Relaxed point defects in NiRh3O8 (Fmmm)

Each is one defect in a periodic cell, named by the atoms that it adds and removes. Nearby atoms may have rearranged, and its site needn't be the most stable one. Unless it was free, the lattice is the bulk crystal's, which may come from another functional.

One O vacancy (Ni8O63Rh24, net moment 23.3 μB), relaxed in r2SCAN+U:
95
Lattice="6.3036 6.341 0 -6.3036 6.341 0 0 0 12.2491" pbc="T T T"
Rh 0.007 3.146 0
O -1.921 3.161 0
O 1.936 3.194 0
Ni -3.04 6.341 0
O -1.137 6.341 0
O 1.267 6.341 0
Ni 3.252 6.341 0
O 5.204 6.341 0
O -1.921 9.521 0
Rh 0.007 9.536 0
O 1.936 9.488 0
O 0.053 1.904 1.512
Rh -3.145 3.163 1.537
Rh 3.159 3.178 1.537
O 0.017 4.396 1.538
O -3.196 5.104 1.509
O 3.177 5.101 1.549
Rh 0.037 6.341 1.54
O -3.196 7.578 1.509
O 3.177 7.581 1.549
O 0.017 8.286 1.538
O 0.053 10.778 1.512
Ni 6.247 6.341 1.562
O -1.92 3.165 3.059
Rh 0.012 3.152 3.064
O 1.94 3.161 3.063
O -5.088 6.341 3.064
Rh -3.155 6.341 3.053
O -1.231 6.341 3.058
O 1.224 6.341 3.089
Rh 3.134 6.341 3.082
O 5.047 6.341 3.101
O -1.92 9.517 3.059
Rh 0.012 9.53 3.064
O 1.94 9.521 3.063
O 0.003 1.928 4.59
Rh -3.144 3.175 4.587
O 0.004 4.371 4.599
O -3.128 5.101 4.582
O 3.122 5.093 4.598
Ni -0.009 6.341 4.632
Rh 6.297 6.341 4.599
O -3.128 7.581 4.582
O 3.122 7.589 4.598
O 0.004 8.311 4.599
Rh -3.144 9.507 4.587
O 0.003 10.754 4.59
O 1.937 3.14 6.125
O -1.925 3.157 6.125
Rh 0.006 3.167 6.125
O -5.067 6.341 6.125
Ni -3.101 6.341 6.125
O -1.214 6.341 6.125
O 1.198 6.341 6.125
Ni 3.089 6.341 6.125
O 5.067 6.341 6.125
O -1.925 9.526 6.125
Rh 0.006 9.515 6.125
O 1.937 9.542 6.125
Ni -0.009 6.341 7.617
O 0.003 1.928 7.659
Rh -3.144 3.175 7.662
O 0.004 4.371 7.651
O -3.128 5.101 7.668
O 3.122 5.093 7.651
Rh 6.297 6.341 7.65
O -3.128 7.581 7.668
O 3.122 7.589 7.651
O 0.004 8.311 7.651
Rh -3.144 9.507 7.662
O 0.003 10.754 7.659
O 5.047 6.341 9.148
O -1.92 3.165 9.19
Rh 0.012 3.152 9.185
O 1.94 3.161 9.186
O -5.088 6.341 9.185
Rh -3.155 6.341 9.196
O -1.231 6.341 9.191
O 1.224 6.341 9.16
Rh 3.134 6.341 9.167
O -1.92 9.517 9.19
Rh 0.012 9.53 9.185
O 1.94 9.521 9.186
O 0.053 1.904 10.737
Rh -3.145 3.163 10.712
Rh 3.159 3.178 10.712
O 0.017 4.396 10.711
O -3.196 5.104 10.74
O 3.177 5.101 10.7
Rh 0.037 6.341 10.709
Ni 6.247 6.341 10.688
O -3.196 7.578 10.74
O 3.177 7.581 10.7
O 0.017 8.286 10.711
O 0.053 10.778 10.737
